Relaxed crystal structures

CaMgTe2 (I-42d), relaxed in HSE06:
{"group": "I-42d", "cell": {"a": 6.875, "c": 13.144}, "sites": [["Ca", "4a", 0, 0, 0], ["Mg", "4b", 0, 0, 0.5], ["Te", "8d", 0.2827, 0.25, 0.125]]}

BaMgTe2 (I-42d), relaxed in HSE06:
{"group": "I-42d", "cell": {"a": 8.116, "c": 9.136}, "sites": [["Ba", "4a", 0, 0, 0], ["Mg", "4b", 0, 0, 0.5], ["Te", "8d", 0.3126, 0.25, 0.125]]}

BaMgTe2 (Fdd2), relaxed in HSE06:
{"group": "Fdd2", "cell": {"a": 9.956, "b": 12.211, "c": 10.008}, "sites": [["Ba", "8a", 0, 0, 0.965], ["Mg", "8a", 0, 0, 0.5306], ["Te", "16b", 0.2704, 0.9702, 0.1908]]}

MgZnTe2 (I-42d), relaxed in HSE06:
{"group": "I-42d", "cell": {"a": 6.321, "c": 12.543}, "sites": [["Mg", "4a", 0, 0, 0], ["Zn", "4b", 0, 0, 0.5], ["Te", "8d", 0.2666, 0.25, 0.125]]}

SrMgTe2 (I-42d), relaxed in HSE06:
{"group": "I-42d", "cell": {"a": 7.803, "c": 9.622}, "sites": [["Sr", "4a", 0, 0, 0], ["Mg", "4b", 0, 0, 0.5], ["Te", "8d", 0.2973, 0.25, 0.125]]}
